Relaxed structures: amorphous Mg0.7Be0.3O1 on GaN

The learned potential PET-MAD made the insulator by melting and quenching. DFT then relaxed each cell, the stacks only partly.

A periodic stack with two interfaces, and hydrogen caps where the channel is cut (Be22Ga120H18Mg51N120O82), relaxed in r2SCAN:
413
Lattice="9.5674 5.5237 0 -9.5674 5.5237 0 0 0 46.0087" pbc="T T T"
Ga 4.781 2.779 -0.001
Ga 1.625 8.283 -0.001
Ga 1.637 2.779 0.051
Ga -6.37 5.54 0.077
Ga 3.2 5.502 0.095
Ga 6.358 5.464 0.068
N -3.142 1.833 0.597
N 0.023 1.836 0.614
N -4.735 4.587 0.587
N -1.561 4.606 0.596
N 0.025 7.345 0.61
N -3.175 7.366 0.592
N 3.222 7.364 0.639
N -1.579 10.116 0.64
N 1.601 10.117 0.649
N 1.621 4.594 0.721
N 4.774 4.581 0.726
N -6.353 7.373 0.68
Ga -3.18 1.844 2.572
Ga 0.001 1.841 2.576
Ga 3.195 1.849 2.612
Ga -4.77 4.601 2.566
Ga -1.592 4.605 2.566
Ga 1.595 4.604 2.632
Ga 4.781 4.597 2.634
Ga -3.188 7.365 2.562
Ga 0.002 7.362 2.573
Ga 3.194 7.368 2.596
Ga -1.59 10.123 2.589
Ga 1.591 10.126 2.595
N 0 0 3.237
N -4.784 2.762 3.237
N -1.595 2.762 3.237
N 1.595 2.762 3.237
N 4.784 2.762 3.237
N -6.378 5.524 3.237
N -3.189 5.524 3.237
N 0 5.524 3.237
N 3.189 5.524 3.237
N 6.378 5.524 3.237
N -1.595 8.286 3.237
N 1.595 8.286 3.237
Ga 0 0 5.194
Ga -4.784 2.762 5.194
Ga -1.595 2.762 5.194
Ga 1.595 2.762 5.194
Ga 4.784 2.762 5.194
Ga -6.378 5.524 5.194
Ga -3.189 5.524 5.194
Ga 0 5.524 5.194
Ga 3.189 5.524 5.194
Ga 6.378 5.524 5.194
Ga -1.595 8.286 5.194
Ga 1.595 8.286 5.194
N -3.189 1.841 5.835
N 0 1.841 5.835
N 3.189 1.841 5.835
N -7.973 4.603 5.835
N -4.784 4.603 5.835
N -1.595 4.603 5.835
N 1.595 4.603 5.835
N 4.784 4.603 5.835
N 7.973 4.603 5.835
N -3.189 7.365 5.835
N 0 7.365 5.835
N 3.189 7.365 5.835
Ga -3.189 1.841 7.792
Ga 0 1.841 7.792
Ga 3.189 1.841 7.792
Ga -7.973 4.603 7.792
Ga -4.784 4.603 7.792
Ga -1.595 4.603 7.792
Ga 1.595 4.603 7.792
Ga 4.784 4.603 7.792
Ga 7.973 4.603 7.792
Ga -3.189 7.365 7.792
Ga 0 7.365 7.792
Ga 3.189 7.365 7.792
N 0 0 8.432
N -4.784 2.762 8.432
N -1.595 2.762 8.432
N 1.595 2.762 8.432
N 4.784 2.762 8.432
N -6.378 5.524 8.432
N -3.189 5.524 8.432
N 0 5.524 8.432
N 3.189 5.524 8.432
N 6.378 5.524 8.432
N -1.595 8.286 8.432
N 1.595 8.286 8.432
Ga 0 0 10.389
Ga -4.784 2.762 10.389
Ga -1.595 2.762 10.389
Ga 1.595 2.762 10.389
Ga 4.784 2.762 10.389
Ga -6.378 5.524 10.389
Ga -3.189 5.524 10.389
Ga 0 5.524 10.389
Ga 3.189 5.524 10.389
Ga 6.378 5.524 10.389
Ga -1.595 8.286 10.389
Ga 1.595 8.286 10.389
N -3.189 1.841 11.029
N 0 1.841 11.029
N 3.189 1.841 11.029
N -7.973 4.603 11.029
N -4.784 4.603 11.029
N -1.595 4.603 11.029
N 1.595 4.603 11.029
N 4.784 4.603 11.029
N 7.973 4.603 11.029
N -3.189 7.365 11.029
N 0 7.365 11.029
N 3.189 7.365 11.029
H -3.189 1.841 12.049
H 0 1.841 12.049
H 3.189 1.841 12.049
H -7.973 4.603 12.049
H -1.595 4.603 12.049
H 4.784 4.603 12.049
H -3.189 7.365 12.049
H 0 7.365 12.049
H 3.189 7.365 12.049
H -3.189 1.841 16.009
H 0 1.841 16.009
H 3.189 1.841 16.009
H -7.973 4.603 16.009
H -1.595 4.603 16.009
H 4.784 4.603 16.009
H -3.189 7.365 16.009
H 0 7.365 16.009
H 3.189 7.365 16.009
N -3.189 1.841 17.029
N 0 1.841 17.029
N 3.189 1.841 17.029
N -7.973 4.603 17.029
N -4.784 4.603 17.029
N -1.595 4.603 17.029
N 1.595 4.603 17.029
N 4.784 4.603 17.029
N 7.973 4.603 17.029
N -3.189 7.365 17.029
N 0 7.365 17.029
N 3.189 7.365 17.029
Ga 0 0 17.669
Ga -4.784 2.762 17.669
Ga -1.595 2.762 17.669
Ga 1.595 2.762 17.669
Ga 4.784 2.762 17.669
Ga -6.378 5.524 17.669
Ga -3.189 5.524 17.669
Ga 0 5.524 17.669
Ga 3.189 5.524 17.669
Ga 6.378 5.524 17.669
Ga -1.595 8.286 17.669
Ga 1.595 8.286 17.669
N 0 0 19.626
N -4.784 2.762 19.626
N -1.595 2.762 19.626
N 1.595 2.762 19.626
N 4.784 2.762 19.626
N -6.378 5.524 19.626
N -3.189 5.524 19.626
N 0 5.524 19.626
N 3.189 5.524 19.626
N 6.378 5.524 19.626
N -1.595 8.286 19.626
N 1.595 8.286 19.626
Ga -3.189 1.841 20.266
Ga 0 1.841 20.266
Ga 3.189 1.841 20.266
Ga -7.973 4.603 20.266
Ga -4.784 4.603 20.266
Ga -1.595 4.603 20.266
Ga 1.595 4.603 20.266
Ga 4.784 4.603 20.266
Ga 7.973 4.603 20.266
Ga -3.189 7.365 20.266
Ga 0 7.365 20.266
Ga 3.189 7.365 20.266
N -3.189 1.841 22.223
N 0 1.841 22.223
N 3.189 1.841 22.223
N -7.973 4.603 22.223
N -4.784 4.603 22.223
N -1.595 4.603 22.223
N 1.595 4.603 22.223
N 4.784 4.603 22.223
N 7.973 4.603 22.223
N -3.189 7.365 22.223
N 0 7.365 22.223
N 3.189 7.365 22.223
Ga 0 0 22.863
Ga -4.784 2.762 22.863
Ga -1.595 2.762 22.863
Ga 1.595 2.762 22.863
Ga 4.784 2.762 22.863
Ga -6.378 5.524 22.863
Ga -3.189 5.524 22.863
Ga 0 5.524 22.863
Ga 3.189 5.524 22.863
Ga 6.378 5.524 22.863
Ga -1.595 8.286 22.863
Ga 1.595 8.286 22.863
N 0 0 24.82
N -4.784 2.762 24.82
N -1.595 2.762 24.82
N 1.595 2.762 24.82
N 4.784 2.762 24.82
N -6.378 5.524 24.82
N -3.189 5.524 24.82
N 0 5.524 24.82
N 3.189 5.524 24.82
N 6.378 5.524 24.82
N -1.595 8.286 24.82
N 1.595 8.286 24.82
Ga -3.189 7.37 25.441
Ga 0.004 1.84 25.474
Ga -4.794 4.604 25.475
Ga -1.597 4.614 25.466
Ga 1.592 4.609 25.486
Ga 4.779 4.612 25.461
Ga 7.97 4.603 25.477
Ga -6.381 7.361 25.5
Ga -0.002 7.362 25.465
Ga 3.189 7.365 25.47
Ga 6.374 7.362 25.457
Ga 1.588 10.129 25.472
N 0.001 1.842 27.424
N -4.834 4.615 27.428
N -1.637 4.644 27.415
N 1.575 4.623 27.438
N 4.753 4.626 27.405
N 7.945 4.589 27.438
N -3.212 7.389 27.369
N -0.02 7.355 27.409
N 3.171 7.373 27.409
N 6.364 7.351 27.385
N 1.549 10.127 27.421
N -6.386 7.353 27.503
Ga -1.62 2.779 27.983
Ga 4.789 2.799 28.012
Ga -3.252 5.566 28.012
Ga -1.61 8.259 28.041
Ga 1.572 8.274 28.019
Ga 1.573 2.793 28.102
Ga -6.439 5.48 28.118
Ga -0.036 5.528 28.099
Ga 3.175 5.548 28.09
Ga 6.352 5.528 28.052
Ga 9.526 5.525 28.089
Ga 4.77 8.282 28.07
O -1.644 2.859 29.796
O -4.69 2.792 29.863
O 5.111 2.965 29.876
O 6.285 5.498 29.938
O 3.239 5.584 29.945
O -3.413 5.842 29.87
O -1.722 8.04 29.904
O 1.478 8.266 29.885
O 1.561 2.86 29.953
O -6.74 5.296 30.012
O -0.007 5.523 29.962
O 9.416 5.503 29.953
Be -3.22 7.532 30.314
Be 5.489 4.332 30.587
Be 2.112 9.493 30.614
Mg -3.188 3.831 30.679
Mg -1.666 1.131 30.769
Mg 1.6 6.394 30.764
Mg 1.419 1.105 30.908
Mg -0.137 3.659 30.867
Mg 4.765 6.672 30.926
Mg -0.449 9.269 30.911
Mg 2.912 3.803 31.12
Mg -5.147 5.979 31.129
Mg -1.462 6.26 31.155
O -3.201 7.311 31.886
O -3.139 1.854 32.039
O -0.15 1.899 32
O 4.812 4.62 31.981
O 1.457 9.556 32.018
O -1.74 4.51 32.056
O -6.284 7.362 32.099
O -4.633 4.395 32.192
O 1.754 5.078 32.276
O -1.603 9.682 32.633
Be -4.28 2.88 32.67
O -0.608 7.241 32.78
O 3.913 7.557 32.841
Mg 4.935 2.858 32.944
Be -2.103 8.049 32.926
Mg -1.733 2.873 33.272
Mg -6.548 3.921 33.378
Mg 6.674 5.719 33.415
Mg -3.296 5.166 33.547
Mg 0.212 5.441 33.632
Mg 3.429 5.504 33.55
Mg 0.147 9.074 33.557
Mg 0.312 1.073 33.703
Mg -6.657 6.949 34.076
O -3.639 3.19 34.185
O -3.081 7.98 34.228
O -7.915 5.275 34.331
O -1.45 1.226 34.431
Be 4.58 7.659 34.416
O 3.729 3.467 34.521
O 1.313 2.525 34.607
O -4.931 6.074 34.556
O 5.045 6.132 34.642
O -1.22 4.4 34.706
Be 2.21 3.743 34.763
O 1.717 5.175 35.065
Be -4.117 7.231 35.181
O 3.583 8.605 35.227
O -0.182 8.859 35.484
Be -3.228 3.321 35.72
Mg -0.151 3.004 35.814
Mg -2.209 8.584 35.847
Mg -5.303 4.806 36.132
Be -1.577 5.097 36.203
Be 5.504 6.073 36.173
Mg 0.952 10.45 36.244
Mg 7.853 6.316 36.328
Be -0.036 7.51 36.271
O -3.245 4.722 36.429
O -3.235 2 36.504
O 6.623 4.796 36.506
O -1.389 6.754 36.467
Mg 4.391 3.884 36.587
O -4.099 7.711 36.611
O 0.111 1.272 36.847
Mg 3.165 7.468 36.786
Mg 1.273 5.174 37.125
O 1.239 7.22 37.101
O -0.527 4.312 37.208
O 4.344 5.909 37.239
O -6.836 5.363 37.305
O 2.616 3.494 37.507
Mg 1.924 1.63 37.718
Mg -2.984 6.611 37.837
O -0.243 10.115 38.048
O 3.91 8.6 38.199
Mg 5.6 7.487 38.308
Be -0.319 0.705 38.401
Mg 7.376 4.449 38.459
Mg 0.875 8.59 38.499
Be -6.285 4.512 38.602
O 7.618 6.427 38.818
Be 2.589 4.008 38.969
O -2.812 8.222 39.13
Mg -0.764 4.312 39.176
O 0.797 1.415 39.363
O 1.226 4.654 39.386
O -2.361 5.436 39.405
Be -3.607 4.543 39.639
O -5.039 5.263 39.581
O 2.108 9.557 39.718
O -3.648 2.997 40.037
O 0.306 7.584 39.976
O 3.556 3.642 40.105
Mg -1.558 7.214 40.38
Mg 3.814 8.637 40.435
Mg -4.257 8.3 40.483
Mg -2.039 1.888 40.551
Mg -8.366 5.506 40.631
Mg 1.158 2.885 40.821
Mg 1.079 5.989 40.9
Be 1.279 8.488 40.877
Be -5.275 5.629 41.103
O -0.768 3.287 41.183
Be 3.38 4.458 41.418
O 2.455 7.42 41.454
O -4.782 6.913 41.825
O -2.762 8.98 41.807
O 0.528 9.54 41.844
O -5.814 4.439 41.929
Be 6.202 4.883 41.941
O -0.778 6.251 41.936
O 1.613 1.307 42.044
O 7.209 6.078 41.978
O 1.964 4.456 42.057
O 4.653 4.944 42.131
Mg -1.162 4.555 42.853
Mg -1.177 9.9 42.858
Mg -6.353 7.358 43.195
Mg -3.248 7.529 43.195
Mg -7.784 4.632 43.256
Mg 3.189 7.22 43.281
Mg 0.214 1.813 43.376
Mg 0.046 7.237 43.414
Mg -4.781 4.62 43.528
Mg 6.515 7.122 43.52
Be 1.782 4.52 43.665
Be 4.646 4.636 43.753
O -3.111 5.561 44.031
O -1.489 2.741 44.052
O 4.708 2.993 44.148
O -9.537 5.506 44.134
O 4.855 8.179 44.072
O -1.498 8.257 44.124
O 1.688 2.95 44.217
O 0.384 5.345 44.165
O 3.181 5.364 44.237
O 1.688 8.241 44.152
O 6.002 5.389 44.281
O -6.343 5.623 44.262
Ga -1.544 2.778 45.946
Ga -3.129 5.537 45.908
Ga 0.073 5.482 46.003
Ga -1.567 8.29 45.967
Ga 4.816 8.25 45.983
Ga 0.006 11.028 45.983
